Relaxed structures from a DFT study of interstitial C near the interface of SiO2 on 4H-SiC(1-100)

They can include metastable forms and reference structures, such as a clean host or a free molecule. Learned potentials proposed many of the starting structures, and made any amorphous part.

A periodic cell (C81H4O69Si112, charge -1, net moment 1 μB), relaxed in HSE06:
266
Lattice="12.3112 0 0 0 10.0772 0 -0.1149 0.7693 25.09" pbc="T T T"
Si 4.521 5.248 0.167
Si 7.623 5.156 0.184
C 7.775 7.062 0.184
C 4.611 7.167 0.151
H 3.042 10.007 0.183
Si 1.482 5.269 0.329
C 1.497 7.159 0.254
Si 10.756 5.133 0.352
C 10.746 7.028 0.353
Si 6.172 7.75 1.046
Si 6.099 2.677 1.148
Si 3.031 2.764 1.142
C 9.155 4.53 1.134
C 6.074 4.562 1.061
Si 3.063 7.741 1.129
Si 12.299 2.63 1.167
Si 9.189 2.685 1.235
C 12.301 4.519 1.194
C 3.038 4.656 1.2
Si 9.22 7.742 1.191
Si 12.285 7.74 1.183
C 3.049 9.611 1.207
C 6.171 9.636 1.17
C 9.197 9.64 1.188
C 12.239 9.62 1.201
Si 1.502 0.176 2.045
Si 4.599 0.186 2.028
C 1.531 2.069 2.046
C 4.557 2.085 2.02
Si 7.67 0.174 2.093
Si 10.727 0.17 2.098
C 7.637 2.071 2.077
C 10.746 2.065 2.081
Si 6.112 5.203 2.875
Si 9.184 5.2 2.915
C 3.061 7.124 2.925
C 6.154 7.102 2.854
C 9.213 7.096 2.949
C 12.288 7.087 2.949
Si 3.05 5.237 2.955
Si 12.286 5.186 2.956
Si 1.516 2.693 3.822
Si 4.576 2.697 3.804
Si 7.655 2.694 3.832
Si 10.745 2.691 3.838
C 4.59 4.588 3.814
C 7.648 4.583 3.805
C 10.729 4.579 3.824
Si 1.518 7.733 3.824
Si 4.61 7.738 3.783
Si 7.669 7.722 3.809
Si 10.751 7.719 3.836
C 1.504 9.621 3.827
C 4.6 9.627 3.811
C 1.516 4.584 3.851
C 7.673 9.611 3.851
C 10.74 9.609 3.858
Si 3.052 0.172 4.699
Si 6.129 0.175 4.709
Si 9.207 0.17 4.734
Si 12.284 0.172 4.722
C 3.048 2.068 4.705
C 6.117 2.069 4.697
C 9.203 2.068 4.721
C 12.285 2.07 4.715
Si 1.509 5.216 5.62
Si 4.593 5.217 5.586
Si 7.662 5.216 5.585
Si 10.738 5.215 5.598
C 1.515 7.11 5.611
C 4.604 7.113 5.574
C 7.671 7.108 5.59
C 10.749 7.106 5.612
Si 3.046 2.696 6.473
Si 6.127 2.695 6.461
Si 9.211 2.697 6.492
Si 12.279 2.698 6.485
C 3.057 4.587 6.499
C 6.124 4.583 6.468
C 9.206 4.587 6.485
C 12.27 4.588 6.5
Si -0.028 7.733 6.503
Si 3.064 7.732 6.481
Si 6.138 7.736 6.473
Si 9.21 7.734 6.491
C -0.027 9.621 6.498
C 3.051 9.622 6.479
C 6.134 9.623 6.482
C 9.216 9.623 6.504
C 4.591 2.07 7.329
C 1.5 2.072 7.358
C 7.666 2.072 7.354
C 10.753 2.081 7.396
Si 1.511 10.254 7.372
Si 4.592 10.252 7.354
Si 7.673 10.256 7.37
Si 10.754 10.258 7.394
Si 6.126 5.218 8.235
C 6.149 7.11 8.244
Si 3.058 5.216 8.284
Si 9.21 5.222 8.265
Si 12.264 5.219 8.282
C -0.036 7.112 8.288
C 3.067 7.111 8.269
C 9.213 7.115 8.269
Si 1.491 2.692 9.126
Si 4.596 2.699 9.081
Si 7.666 2.703 9.121
C 1.492 4.583 9.148
C 7.658 4.591 9.1
Si 1.518 7.737 9.149
Si 4.627 7.726 9.144
C 1.507 9.624 9.15
C 4.599 9.611 9.121
C 7.682 9.629 9.141
Si 10.756 2.708 9.184
C 4.613 4.589 9.169
C 10.73 4.601 9.212
Si 7.678 7.743 9.154
Si 10.732 7.743 9.186
C 10.761 9.633 9.171
C 3.056 2.042 9.912
C 6.112 2.067 9.958
C 9.199 2.076 10.014
Si 3.063 10.222 10.009
Si 6.131 10.26 9.992
Si 9.219 10.27 10.039
C -0.009 2.095 10.104
Si -0.015 10.267 10.078
Si 7.649 5.233 10.849
Si 1.484 5.231 10.916
C 1.524 7.122 10.923
C 4.673 7.111 10.929
C 7.684 7.132 10.939
Si 4.654 5.217 10.983
Si 10.72 5.254 11.02
C 10.711 7.149 10.993
Si 3.041 2.694 11.612
Si 6.072 2.677 11.713
C 3.037 4.583 11.735
Si 9.213 2.686 11.784
C 9.122 4.564 11.781
Si 3.115 7.693 11.768
Si -0.025 7.761 11.8
Si 6.182 7.803 11.841
C 3.078 9.566 11.792
C 6.142 9.676 11.755
C 9.224 9.695 11.824
Si -0.005 2.752 11.922
C -0.042 4.649 11.928
C 6.212 4.55 11.865
Si 9.173 7.82 11.884
C -0.009 9.625 11.866
C 4.521 2.09 12.59
C 7.611 2.121 12.624
Si 4.596 10.278 12.648
C 1.621 2.046 12.656
C 10.74 2.09 12.695
Si 1.571 10.215 12.697
Si 7.654 10.333 12.66
Si 10.77 10.297 12.763
O 8.704 4.94 13.135
O 3.286 6.92 13.216
O -0.059 7.104 13.296
Si 2.993 5.332 13.44
Si 7.169 4.444 13.541
O 6.393 7.509 13.468
O 8.964 7.58 13.513
Si 0.084 5.513 13.623
H 10.674 2.461 13.726
O 2.133 2.523 13.933
O 7.329 2.826 13.864
Si 3.772 2.781 14.131
H 4.634 9.825 14.051
O 1.57 5.241 14.178
O 1.721 9.701 14.224
O 7.609 9.741 14.172
O 4.012 4.406 14.304
O 10.847 9.843 14.32
Si 7.656 8.117 14.363
O 11.399 5.131 14.822
O 6.693 5.088 14.906
O 4.208 2.11 15.501
O 2.749 7.705 15.733
Si 1.723 8.968 15.672
O 0.188 8.487 15.921
Si 11.178 9.446 15.861
O 7.633 7.881 15.956
O 11.103 3.062 16.351
Si 11.342 4.66 16.378
Si 6.133 5.177 16.428
O 5.037 6.376 16.409
O 9.857 8.898 16.548
O 11.641 0.619 16.732
Si 3.955 7.488 16.813
O 2.257 10.044 16.769
Si 4.227 2.833 16.956
O 5.531 3.776 16.992
O 10.085 5.332 17.096
O 4.594 8.984 17.067
O 2.999 3.865 17.164
O 0.458 4.903 17.159
O 7.397 5.455 17.342
Si 8.446 8.519 17.282
Si 11.746 2.032 17.422
O 0.987 2.399 17.669
Si 3.574 10.098 17.73
O 4.169 1.524 17.922
Si 1.545 3.901 17.865
O 7.598 9.808 17.902
Si 8.813 5.512 18.12
O 3.236 7.052 18.198
C 8.908 7.284 18.626
O 11.037 2.181 18.841
O 8.819 4.223 19.123
O 3.204 9.513 19.199
O 1.769 4.234 19.422
Si 7.846 10.299 19.47
O 9.757 7.601 19.604
Si 3.353 7.926 19.561
O 9.414 10.032 19.597
O 7.63 1.845 19.819
O 4.848 7.665 20.103
Si 8.489 3.186 20.331
O 11.903 8.138 20.323
Si 10.49 9.062 20.424
O 6.906 9.331 20.441
Si 11.203 1.962 20.451
O 2.186 7.456 20.537
O 11.439 10.493 20.789
Si 1.117 4.197 20.905
O 9.828 2.616 21.036
O 0.105 2.936 21.005
Si 6.1 8.041 21.046
O 0.397 5.64 21.111
Si 0.669 7.253 21.086
O 6.968 6.687 21.284
O 7.799 4.169 21.47
O 9.677 8.874 21.852
O 2.354 4.002 21.994
Si 7.809 5.628 22.189
O 9.25 6.355 22.459
O 5.438 8.319 22.495
O 0.684 7.771 22.617
Si 9.388 7.879 23.035
O 2.925 8.988 23.152
Si 2.709 4.441 23.504
Si 1.394 8.752 23.643
Si 4.467 8.914 23.606
O 7.266 5.445 23.729
O 0.74 10.256 23.687
O 4.98 10.469 23.75
O 4.058 5.367 23.764
O 7.646 0.893 23.879
O 10.489 0.859 23.903
O 1.441 5.36 23.944
O 8.012 8.238 23.907
H 10.719 5.46 24.044
O 10.647 8.125 24.047
Si 11.977 1.01 24.564
Si 6.173 1.101 24.566
Si 9.071 1.196 24.607
O 2.857 3.216 24.602
O -0.089 2.627 24.786
O 5.953 2.706 24.766
O 9.081 2.815 24.829

A periodic cell (C81H4O69Si112, charge -2), relaxed in HSE06:
266
Lattice="12.3112 0 0 0 10.0772 0 -0.1149 0.7693 25.09" pbc="T T T"
Si 7.649 5.122 0.177
Si 4.544 5.248 0.175
C 7.782 7.033 0.193
C 1.506 7.149 0.234
C 4.623 7.161 0.151
H 3.053 10 0.174
Si 1.498 5.261 0.318
Si 10.764 5.113 0.362
C 10.757 7.003 0.364
Si 6.182 7.737 1.047
Si 6.112 2.664 1.142
Si 3.045 2.759 1.132
C 6.093 4.548 1.056
C 9.171 4.511 1.146
Si 3.074 7.734 1.119
Si 0.002 2.619 1.164
Si 9.203 2.668 1.235
C 0.007 4.506 1.183
C 3.052 4.651 1.193
Si 9.228 7.724 1.194
Si 12.297 7.729 1.176
C 3.059 9.604 1.198
C 6.184 9.624 1.165
C 9.208 9.623 1.186
C 12.253 9.608 1.199
Si 1.516 0.168 2.042
Si 4.609 0.176 2.022
C 1.545 2.061 2.038
C 4.567 2.076 2.011
Si 7.681 0.163 2.09
Si 10.74 0.158 2.096
C 7.649 2.059 2.072
C 10.762 2.053 2.078
Si -0.014 5.178 2.949
Si 3.06 5.231 2.95
Si 6.125 5.195 2.872
Si 9.195 5.189 2.919
C -0.012 7.079 2.939
C 3.067 7.119 2.914
C 6.163 7.094 2.851
C 9.222 7.086 2.949
Si 1.526 2.688 3.817
Si 4.585 2.692 3.799
Si 7.665 2.687 3.829
Si 10.757 2.684 3.836
C 1.525 4.578 3.843
C 4.599 4.583 3.806
C 7.658 4.575 3.802
C 10.742 4.572 3.818
Si 1.526 7.728 3.819
Si 4.616 7.733 3.777
Si 7.678 7.716 3.808
Si 10.762 7.712 3.833
C 1.513 9.616 3.82
C 4.608 9.622 3.802
C 7.682 9.605 3.845
C 10.751 9.601 3.852
Si -0.018 0.168 4.72
Si 3.059 0.169 4.695
Si 6.136 0.172 4.703
Si 9.217 0.166 4.73
C -0.016 2.066 4.71
C 3.056 2.065 4.698
C 6.125 2.065 4.688
C 9.215 2.064 4.715
Si 1.514 5.214 5.616
Si 4.598 5.215 5.582
Si 7.669 5.213 5.584
Si 10.747 5.212 5.596
C 1.519 7.108 5.6
C 4.605 7.112 5.564
C 7.678 7.106 5.583
C 10.757 7.103 5.603
Si -0.025 2.697 6.485
Si 3.05 2.696 6.471
Si 6.133 2.696 6.457
Si 9.22 2.697 6.49
C 3.06 4.587 6.49
C 6.129 4.583 6.459
C 9.214 4.586 6.478
C 12.277 4.587 6.494
Si -0.023 7.732 6.499
Si 3.064 7.732 6.475
Si 6.141 7.736 6.464
Si 9.218 7.734 6.484
C -0.021 9.62 6.491
C 3.052 9.622 6.47
C 6.139 9.625 6.47
C 9.224 9.623 6.495
C 4.595 2.073 7.319
C 7.674 2.076 7.343
Si 4.594 10.256 7.345
C 1.504 2.073 7.356
C 10.761 2.082 7.394
Si 1.513 10.255 7.375
Si 7.681 10.259 7.361
Si 10.761 10.259 7.393
Si 6.129 5.222 8.23
C 6.147 7.115 8.225
Si 3.058 5.219 8.282
Si 9.215 5.225 8.263
Si 12.267 5.221 8.282
C -0.034 7.114 8.279
C 3.061 7.114 8.255
C 9.219 7.119 8.254
Si 1.493 2.696 9.133
Si 4.599 2.708 9.077
Si 7.672 2.713 9.116
C 1.491 4.587 9.145
C 7.663 4.598 9.088
Si 4.622 7.734 9.124
Si 7.68 7.75 9.133
C 1.504 9.628 9.149
C 4.597 9.619 9.1
C 7.688 9.637 9.123
Si 10.762 2.713 9.191
C 4.613 4.596 9.153
C 10.734 4.604 9.207
Si 1.515 7.741 9.151
Si 10.735 7.746 9.182
C 10.765 9.637 9.165
C 3.058 2.05 9.908
C 6.118 2.084 9.941
C 9.204 2.084 10.01
Si 3.064 10.23 10.005
Si 6.131 10.28 9.966
Si 9.225 10.279 10.035
C -0.005 2.097 10.116
Si -0.02 10.269 10.094
Si 7.645 5.238 10.849
Si 1.483 5.234 10.924
C 1.515 7.127 10.921
C 4.66 7.121 10.892
C 7.68 7.141 10.898
Si 4.659 5.226 10.977
Si 10.719 5.257 11.025
C 10.709 7.154 10.982
Si 3.05 2.706 11.617
Si 6.08 2.709 11.707
C 3.039 4.596 11.72
C 6.138 9.697 11.708
Si 9.216 2.695 11.792
C 9.122 4.572 11.778
Si 3.114 7.701 11.757
Si -0.033 7.762 11.81
Si 6.168 7.824 11.776
C 3.078 9.573 11.777
C 9.225 9.708 11.81
C -0.047 4.648 11.935
C 6.212 4.572 11.853
Si 9.159 7.832 11.853
C -0.02 9.627 11.885
Si 0.001 2.75 11.952
C 4.533 2.098 12.563
C 7.61 2.149 12.615
Si 4.604 10.291 12.624
Si 7.644 10.36 12.623
C 1.643 2.046 12.677
C 10.739 2.083 12.721
Si 1.576 10.214 12.701
Si 10.753 10.282 12.818
O 8.712 4.946 13.124
O 3.289 6.931 13.196
O 12.23 7.095 13.301
Si 3.014 5.342 13.439
O 6.337 7.537 13.379
O 8.92 7.58 13.459
Si 7.168 4.492 13.604
Si 0.084 5.508 13.646
H 10.659 2.48 13.743
O 7.315 2.85 13.85
O 2.183 2.484 13.959
H 4.648 9.829 14.023
Si 3.83 2.783 14.134
O 7.582 9.754 14.114
O 1.582 5.24 14.155
O 1.712 9.671 14.208
O 4.025 4.4 14.26
Si 7.592 8.124 14.279
O 10.783 9.791 14.375
O 11.436 5.112 14.872
O 6.626 5.223 14.866
O 4.409 2.143 15.459
O 2.723 7.684 15.735
Si 1.748 8.966 15.677
O 7.521 7.896 15.827
Si 11.098 9.34 15.934
O 0.207 8.534 15.971
O 4.918 6.207 16.238
O 11.146 3.055 16.425
Si 11.487 4.644 16.441
Si 6.401 5.273 16.601
O 9.882 8.56 16.609
O 7.971 4.572 16.728
Si 4.007 7.38 16.742
O 2.348 10.079 16.704
O 11.416 0.561 16.827
Si 4.446 2.829 16.947
O 4.648 8.902 16.972
O 3.089 3.688 17.146
O 5.639 3.845 17.115
O 0.676 4.811 17.065
Si 8.368 8.19 17.235
O 10.457 5.375 17.401
Si 11.734 1.97 17.465
Si 3.706 10.069 17.623
O 0.991 2.292 17.7
O 4.378 1.454 17.838
Si 1.657 3.767 17.825
Si 8.884 5.195 17.904
O 6.684 6.367 17.862
O 7.757 9.622 17.914
O 3.275 7.038 18.173
C 8.092 6.747 18.256
O 11.11 2.101 18.942
O 8.926 3.993 19.077
O 3.299 9.54 19.11
O 1.845 4.166 19.388
Si 3.363 7.959 19.484
Si 7.995 10.06 19.462
O 9.585 9.679 19.605
O 7.851 1.604 19.88
O 4.765 7.661 20.206
Si 8.568 3.059 20.313
O 2.071 7.629 20.393
O 11.683 8.057 20.358
Si 11.3 2.069 20.538
O 7.012 9.173 20.465
Si 10.67 9.29 20.712
Si 1.226 4.242 20.865
O 0.474 5.674 21.047
Si 0.643 7.288 21.03
Si 6.106 7.94 21.037
O 11.577 10.612 21.007
O 9.906 2.602 21.14
O 0.192 3.016 21.075
O 6.863 6.541 21.339
O 7.851 4.071 21.442
O 2.448 4.064 21.966
O 9.705 8.931 21.959
Si 7.825 5.535 22.144
O 9.238 6.37 22.361
O 5.51 8.309 22.519
O 0.671 7.834 22.553
Si 9.378 7.836 23.053
O 2.953 8.952 23.135
Si 2.754 4.46 23.494
Si 1.419 8.747 23.624
Si 4.502 8.892 23.589
O 7.375 5.367 23.732
O 0.771 10.256 23.692
O 4.1 5.375 23.769
O 4.982 10.46 23.751
O 10.509 0.834 23.912
O 7.661 0.875 23.879
O 1.474 5.373 23.922
O 8.022 8.208 23.921
H 10.698 5.452 24.046
O 10.654 8.059 24.05
Si 11.998 1 24.568
Si 6.184 1.085 24.559
Si 9.085 1.178 24.608
O 2.875 3.226 24.586
O -0.074 2.617 24.781
O 5.967 2.692 24.761
O 9.102 2.796 24.83

A periodic cell (C80H4O69Si112), relaxed in r2SCAN:
265
Lattice="12.3112 0 0 0 10.0772 0 -0.1149 0.7693 25.09" pbc="T T T"
C 4.585 7.159 0.129
H 3.017 9.993 0.146
Si 7.599 5.148 0.163
Si 4.513 5.245 0.152
C 7.769 7.048 0.18
C 1.456 7.134 0.198
Si 1.468 5.242 0.279
Si 10.746 5.093 0.357
C 10.741 6.979 0.419
C 6.062 4.554 1.043
Si 6.146 7.745 1.016
Si 12.261 2.606 1.137
Si 6.074 2.672 1.123
Si 3.012 2.752 1.095
C 9.134 4.496 1.099
Si 3.028 7.723 1.092
C 6.139 9.629 1.139
C 9.181 9.61 1.136
C 12.186 9.588 1.147
Si 9.17 2.655 1.202
C 12.294 4.485 1.165
C 3.021 4.643 1.168
Si 9.203 7.709 1.196
Si 12.28 7.7 1.19
C 3.018 9.595 1.17
Si 1.48 0.161 2.009
Si 4.565 0.174 2.008
C 1.502 2.047 1.992
C 4.532 2.074 1.989
C 7.618 2.054 2.041
Si 7.638 0.16 2.066
Si 10.699 0.155 2.078
C 10.72 2.045 2.06
C 6.143 7.094 2.827
Si 3.035 5.223 2.929
Si 6.099 5.194 2.861
Si 9.168 5.178 2.9
Si 12.28 5.165 2.939
C 3.041 7.112 2.895
C 9.198 7.077 2.942
C 12.286 7.069 2.948
Si 1.498 2.679 3.794
Si 4.558 2.688 3.783
Si 7.64 2.681 3.812
Si 10.728 2.678 3.825
C 1.505 4.567 3.829
C 4.576 4.579 3.792
C 7.634 4.569 3.787
C 10.717 4.565 3.801
Si 1.511 7.719 3.818
Si 4.592 7.728 3.762
Si 7.652 7.709 3.8
Si 10.74 7.701 3.831
C 1.481 9.609 3.793
C 4.58 9.617 3.787
C 7.659 9.599 3.822
C 10.721 9.593 3.831
Si 3.034 0.163 4.681
Si 6.111 0.165 4.692
Si 9.191 0.16 4.721
Si 12.267 0.162 4.707
C 3.029 2.058 4.68
C 6.101 2.059 4.674
C 9.187 2.057 4.704
C 12.269 2.059 4.694
Si 1.501 5.206 5.606
Si 4.581 5.21 5.572
Si 7.652 5.207 5.576
Si 10.729 5.206 5.588
C 1.508 7.102 5.602
C 4.593 7.107 5.556
C 7.66 7.1 5.579
C 10.739 7.097 5.604
Si 6.116 2.689 6.449
Si 3.032 2.69 6.46
Si 9.2 2.69 6.484
Si 12.269 2.691 6.474
C 3.046 4.581 6.484
C 6.113 4.578 6.454
C 9.197 4.58 6.472
C 12.262 4.581 6.486
Si 3.056 7.726 6.477
Si 6.127 7.73 6.468
Si 9.199 7.727 6.489
Si 12.275 7.726 6.499
C 3.037 9.616 6.463
C 6.124 9.618 6.465
C 9.204 9.616 6.491
C 12.272 9.614 6.482
C 1.489 2.068 7.349
C 4.579 2.066 7.315
C 7.656 2.068 7.344
Si 4.581 10.248 7.345
C 10.744 2.076 7.386
Si 1.499 10.25 7.367
Si 7.663 10.251 7.365
Si 10.745 10.253 7.389
Si 6.119 5.217 8.228
C 6.143 7.11 8.242
Si 3.051 5.215 8.277
Si 9.206 5.22 8.26
Si 12.259 5.217 8.276
C 3.064 7.11 8.267
C 9.205 7.114 8.27
C 12.269 7.11 8.285
Si 1.485 2.692 9.125
Si 4.588 2.7 9.074
Si 7.66 2.703 9.117
C 1.487 4.583 9.144
C 7.653 4.592 9.091
C 1.5 9.624 9.146
C 4.593 9.612 9.114
C 7.676 9.628 9.138
Si 10.752 2.708 9.182
C 4.606 4.59 9.16
C 10.727 4.6 9.204
Si 1.513 7.737 9.152
Si 4.625 7.728 9.15
Si 7.672 7.743 9.166
Si 10.726 7.743 9.192
C 10.755 9.631 9.169
C 3.05 2.046 9.91
C 6.107 2.069 9.949
C 9.196 2.077 10.012
Si 3.058 10.225 10.007
Si 6.125 10.261 9.992
Si 9.215 10.268 10.042
C -0.015 2.094 10.108
Si -0.021 10.267 10.084
Si 7.649 5.239 10.842
Si 1.486 5.235 10.918
C 1.521 7.126 10.929
C 4.677 7.121 10.944
Si 4.651 5.227 10.98
Si 10.725 5.261 11.019
C 7.681 7.136 10.964
C 10.709 7.154 11.008
Si 3.042 2.705 11.612
Si 6.069 2.688 11.702
C 3.038 4.593 11.737
Si 9.219 2.693 11.784
C 6.209 4.558 11.848
C 9.129 4.568 11.762
Si 3.113 7.702 11.778
Si -0.025 7.765 11.819
C 3.076 9.573 11.792
C 6.141 9.686 11.761
C 9.22 9.698 11.829
Si -0.008 2.757 11.935
C -0.042 4.651 11.93
Si 6.187 7.816 11.885
Si 9.171 7.823 11.919
C -0.011 9.629 11.881
C 4.525 2.097 12.58
C 7.612 2.139 12.603
C 1.625 2.058 12.656
C 10.738 2.088 12.715
Si 1.576 10.232 12.7
Si 4.595 10.286 12.652
Si 7.653 10.36 12.652
Si 10.763 10.289 12.783
O 8.704 4.977 13.126
O 3.285 6.93 13.229
O -0.061 7.102 13.318
Si 3.001 5.337 13.449
Si 7.166 4.464 13.513
O 6.413 7.584 13.536
Si 0.09 5.504 13.628
O 8.967 7.622 13.568
H 10.662 2.479 13.739
O 7.33 2.85 13.864
O 2.152 2.524 13.956
Si 3.798 2.781 14.129
H 4.627 9.832 14.056
O 1.577 5.241 14.191
O 1.745 9.765 14.237
O 7.623 9.83 14.188
O 4.032 4.412 14.303
O 10.805 9.772 14.33
Si 7.684 8.216 14.427
O 6.655 5.137 14.848
O 11.404 5.073 14.818
O 4.306 2.104 15.479
O 2.825 7.801 15.72
Si 1.789 9.053 15.693
Si 11.26 9.508 15.873
O 0.265 8.568 15.961
O 7.731 8.123 16.059
Si 11.36 4.812 16.424
Si 6.13 5.225 16.375
O 5.092 6.465 16.395
O 11.686 0.84 16.505
O 10.948 3.267 16.672
O 10.053 8.914 16.732
Si 4.011 7.575 16.816
O 2.317 10.14 16.789
Si 4.254 2.866 16.914
O 5.529 3.85 16.993
O 2.974 3.854 16.976
O 10.166 5.696 17.047
O 0.514 5.037 17.119
O 4.664 9.069 17.087
O 7.463 5.466 17.201
Si 8.63 8.594 17.402
Si 11.726 2.094 17.471
O 0.923 2.556 17.795
Si 1.604 4.027 17.805
Si 3.626 10.168 17.766
O 4.209 1.605 17.942
Si 8.833 5.751 17.966
O 3.274 7.123 18.185
O 8.699 7.318 18.407
O 8.187 9.876 18.362
O 11.032 1.845 18.91
O 8.896 4.603 19.103
O 3.282 9.566 19.232
O 2.037 4.441 19.304
Si 3.438 7.964 19.57
O 7.682 2.158 19.674
O -0.083 8.122 19.82
Si 7.863 10.576 19.822
O 4.989 7.706 19.991
Si 8.528 3.49 20.225
Si 11.305 2.312 20.434
O 6.755 9.581 20.525
O 0.298 3.168 20.733
O 2.441 7.45 20.688
Si 1.347 4.402 20.77
O 9.954 3.081 20.9
Si 0.771 7.375 20.852
Si 6.101 8.162 21.042
O 8.992 10.685 20.989
O 0.546 5.739 21.056
O 11.517 0.96 21.34
O 7.121 6.912 21.277
O 7.721 4.311 21.389
Si 10.245 10.242 21.846
O 2.5 4.059 21.911
O 10.011 8.681 21.905
Si 7.797 5.729 22.164
O 0.593 7.88 22.436
O 9.315 6.279 22.453
O 5.388 8.302 22.485
Si 9.512 7.744 23.095
O 2.874 8.99 23.143
Si 2.747 4.457 23.447
O 10.319 0.742 23.601
Si 1.333 8.702 23.553
Si 4.409 8.901 23.589
O 0.671 10.236 23.617
O 4.092 5.37 23.745
O 7.231 5.505 23.685
O 4.903 10.47 23.722
O 7.559 0.856 23.824
O 1.453 5.352 23.884
O 8.118 8.213 23.887
H 10.723 5.459 24.039
O 10.741 8.088 24.106
Si 11.963 0.971 24.522
Si 6.09 1.096 24.541
O 2.844 3.214 24.547
Si 8.958 1.14 24.576
O 12.079 2.584 24.723
O 5.932 2.709 24.73
O 9.108 2.741 24.788
